Relaxed structures: AlSb/GaSb on AlP0.125Sb0.875(001)

Each layer is strained to the substrate's lattice, and an alloy is one quasirandom cell.

Bulk AlSb, strained in its (001) plane (AlSb), relaxed in r2SCAN+rVV10:
{"group": "I-4m2", "cell": {"a": 4.297, "c": 6.249}, "sites": [["Al", "2d", 0, 0.5, 0.75], ["Sb", "2b", 0, 0, 0.5]]}

A superlattice of the two layers (6 Al, 6 Ga and 12 Sb atoms), relaxed in r2SCAN:
24
Lattice="4.2971 0 0 0 4.2971 0 0 0 37.1643" pbc="T T T"
Al 0 0 0.793
Sb 2.149 0 2.354
Al 2.149 2.149 3.914
Sb 0 2.149 5.474
Al 0 0 7.035
Sb 2.149 0 8.596
Al 2.149 2.149 10.157
Sb 0 2.149 11.719
Al 0 0 13.28
Sb 2.149 0 14.842
Al 2.149 2.149 16.404
Sb 0 2.149 17.962
Ga 0 0 19.503
Sb 2.149 0 21.039
Ga 2.149 2.149 22.576
Sb 0 2.149 24.112
Ga 0 0 25.647
Sb 2.149 0 27.184
Ga 2.149 2.149 28.721
Sb 0 2.149 30.255
Ga 0 0 31.79
Sb 2.149 0 33.325
Ga 2.149 2.149 34.861
Sb 0 2.149 36.401
